Relaxed surfaces of LiKCsSb (P-3m1)

Miller indices refer to the conventional cell with roughly a = 5.2 Å, c = 12.3 Å. A slab's termination, or an adsorbate's site, needn't be the most stable one. Unless it was free, the lattice is the bulk crystal's, which may come from another functional.

A (0001) slab (2 Cs, 2 K, 2 Li and 2 Sb atoms), relaxed in r2SCAN:
8
Lattice="5.3415 0 0 -2.6708 4.6259 0 0 0 26.3661" pbc="T T F"
Cs 0 3.084 8.151
Sb 2.671 1.542 10.391
Li 0 0 10.451
K 0 3.084 12.173
K 2.671 1.542 14.193
Li 0 0 15.915
Sb 0 3.084 15.975
Cs 2.671 1.542 18.216
